Relaxed surfaces of InAgSnSe4 (I-4)

Miller indices refer to the conventional cell with roughly a = 5.8 Å, c = 11.6 Å. A slab's termination, or an adsorbate's site, needn't be the most stable one. Unless it was free, the lattice is the bulk crystal's, which may come from another functional.

A (001) slab (6 Ag, 6 In, 24 Se and 6 Sn atoms), relaxed in r2SCAN+rVV10 with the first 24 atoms held:
42
Lattice="5.7161 0 0 0 11.4323 0 0 0 32.2038" pbc="T T F"
Se 4.152 1.24 11.765
Se 1.564 4.476 11.765
Se 4.152 6.956 11.765
Se 1.564 10.192 11.765
Ag 0 2.858 13.135
Ag 0 8.574 13.135
Se 1.618 1.294 14.504
Se 4.098 4.422 14.504
Se 1.618 7.01 14.504
Se 4.098 10.138 14.504
In 0 0 16.102
Sn 2.858 2.858 16.102
In 0 5.716 16.102
Sn 2.858 8.574 16.102
Se 4.422 1.618 17.699
Se 1.294 4.098 17.699
Se 4.422 7.334 17.699
Se 1.294 9.814 17.699
Ag 2.858 0 19.069
Ag 2.858 5.716 19.069
Se 1.24 1.564 20.439
Se 4.476 4.152 20.439
Se 1.24 7.28 20.439
Se 4.476 9.868 20.439
Ag 2.858 0 8.257
Se 4.354 4.298 8.53
Se 1.363 7.135 8.53
Se 1.121 1.694 8.576
Se 4.596 9.738 8.576
Sn 0 5.716 10.126
Sn 0 0 10.187
In 2.912 2.945 10.163
In 2.804 8.488 10.163
Sn 5.671 0.075 22.043
Sn 0.046 5.642 22.043
In 2.858 8.574 22.015
In 2.858 2.858 22.076
Se 4.035 6.825 23.628
Se 1.681 10.324 23.628
Se 4.282 1.38 23.672
Se 1.435 4.336 23.672
Ag 0 8.574 23.947

A (110) slab (8 Ag, 8 In, 32 Se and 8 Sn atoms), relaxed in r2SCAN+rVV10:
56
Lattice="8.0838 0 0 0 11.8692 0 0 0 30.6442" pbc="T T F"
Se 7.174 4.977 6.991
Se 4.92 4.399 7.308
Ag 7.649 8.973 8.075
Se 6.225 1.387 8.781
Se 1.901 1.412 8.851
Se 1.946 7.393 8.855
Sn 0.069 11.424 9
Sn 4.155 6.013 9.153
In 7.935 5.811 9.32
In 4.047 0.455 9.729
Se 6.047 7.661 9.665
Ag 5.928 2.713 11.041
Se 3.813 4.374 11.113
Ag 1.98 8.847 11.117
Se 0.106 4.211 11.332
Se 4.225 10.312 11.338
Se 7.89 10.309 11.347
Se 2.1 1.61 12.97
In 4.021 5.875 13.24
Se 6.069 7.498 13.161
In 0.005 0.068 13.307
Sn 8.045 5.881 13.277
Se 1.963 7.471 13.419
Sn 4.028 11.843 13.394
Se 5.981 1.63 13.48
Ag 1.995 2.953 15.239
Se 4.277 4.286 15.309
Se 7.864 4.36 15.304
Se 3.807 10.22 15.335
Se 0.22 10.295 15.34
Ag 6.089 8.887 15.405
Se 6.121 1.536 17.226
Se 2.103 7.565 17.165
Sn 4.056 5.909 17.251
In 8.079 6.002 17.337
Sn 0.039 11.816 17.367
In 4.063 11.809 17.405
Se 2.015 1.563 17.483
Se 5.984 7.544 17.675
Se 0.194 4.375 19.298
Se 3.859 4.377 19.306
Se 7.978 10.145 19.313
Ag 6.104 2.913 19.527
Se 4.27 10.309 19.531
Ag 2.156 8.648 19.604
In 4.037 6.39 20.915
Se 2.037 1.726 20.979
In 0.148 11.746 21.324
Sn 3.928 0.079 21.491
Sn 8.015 5.49 21.644
Se 6.138 1.458 21.789
Se 6.183 7.347 21.793
Se 1.859 7.322 21.864
Ag 0.435 3.038 22.569
Se 3.164 10.333 23.336
Se 0.91 10.911 23.653

A (001) slab (3 Ag, 3 In, 12 Se and 3 Sn atoms), relaxed in r2SCAN+rVV10 with the first 10 atoms held:
21
Lattice="5.7161 0 0 0 5.7161 0 0 0 30.834" pbc="T T F"
Se 1.24 1.564 11.765
Se 4.476 4.152 11.765
Ag 2.858 0 13.135
Se 4.422 1.618 14.504
Se 1.294 4.098 14.504
In 0 0 16.102
Sn 2.858 2.858 16.102
Se 1.618 1.294 17.699
Se 4.098 4.422 17.699
Ag 0 2.858 19.069
Ag 0 2.858 8.159
Se 3.999 1.177 8.498
Se 1.717 4.539 8.498
Sn 0 0 10.145
In 2.858 2.858 10.213
Se 4.16 1.244 20.406
Se 1.557 4.472 20.406
Sn 0 0 22.04
In 2.858 2.858 22.039
Se 1.351 1.449 23.611
Se 4.366 4.267 23.611

A (105) slab (5 Ag, 5 In, 20 Se and 5 Sn atoms), relaxed in r2SCAN+rVV10 with the first 14 atoms held:
35
Lattice="5.7161 0 0 -2.8581 15.4736 0 0 0 25.9957" pbc="T T F"
Se 4.152 4.034 11.268
In 0 15.11 11.364
Se 1.618 10.414 11.585
Ag 0 6.054 11.912
Se 1.564 1.744 12.219
Sn 2.858 12.471 12.46
Se 4.098 8.023 12.577
Se 1.294 14.229 13.46
In 0 9.831 13.556
Se 1.618 5.135 13.777
Ag 0 0.775 14.104
Se -1.294 11.938 14.411
Sn 2.858 7.192 14.652
Se 4.098 2.744 14.77
Se 4.291 5.538 7.239
Se 1.264 2.872 8.209
Se -1.425 9.535 8.405
Sn -0.42 7.351 8.592
In 2.738 4.707 9.162
Se 4.305 0.283 9.348
Se 1.624 6.991 10.026
Ag -0.373 11.054 10.123
Sn -0.049 2.198 10.249
Se -1.643 13.302 10.384
In -0.007 4.535 15.724
Se 1.351 8.989 15.655
Ag 2.523 11.343 16.002
Se -1.221 15.242 15.959
Se -1.178 6.757 16.597
Sn 2.807 1.867 16.84
Ag 2.837 5.272 17.549
In 2.45 14.706 17.493
Se 1.124 3.557 17.904
Se 1.375 12.553 17.851
Se 4.27 1.239 18.773

A (116) slab (6 Ag, 6 In, 24 Se and 6 Sn atoms), relaxed in r2SCAN+rVV10 with the first 21 atoms held:
42
Lattice="8.0838 0 0 0 13.5001 0 0 0 25.6242" pbc="T T F"
Sn 0 2.609 10.754
In 4.042 2.609 10.754
Ag 6.063 9.359 10.754
Se 6.025 11.982 10.995
Se 2.059 11.571 11.196
Se 7.855 5.092 11.317
Se 4.271 5.161 11.283
Ag 2.021 5.728 12.53
In 0 12.479 12.53
Sn 4.042 12.479 12.53
Se 1.983 8.352 12.772
Se 6.101 7.94 12.973
Se 0.229 1.53 13.06
Se 3.813 1.461 13.094
Ag 6.063 2.098 14.307
Sn 0 8.848 14.307
In 4.042 8.848 14.307
Se 6.025 4.721 14.548
Se 2.059 4.31 14.75
Se 4.271 11.4 14.837
Se 7.855 11.331 14.871
Se 6.023 6.195 7.504
Se 2.047 5.676 7.611
Ag 6.077 3.831 8.172
Se 1.979 2.38 9.062
In 0.089 6.521 9.085
Sn 3.946 6.478 9.067
Se 6.101 1.658 9.354
Se 0.252 8.989 9.635
Se 3.738 8.88 9.718
Ag 2.047 0.051 9.778
Ag 2.017 12.283 15.58
Sn 4.023 5.39 16.031
In 0 5.258 16.118
Se 1.784 1.145 16.469
Se 6.155 0.7 16.607
Se 0.05 7.815 16.598
Se 3.966 7.82 16.661
In 4.073 2.01 17.129
Se 4.102 4.256 18.31
Sn 8.017 1.64 18.392
Se 7.916 4.247 18.451
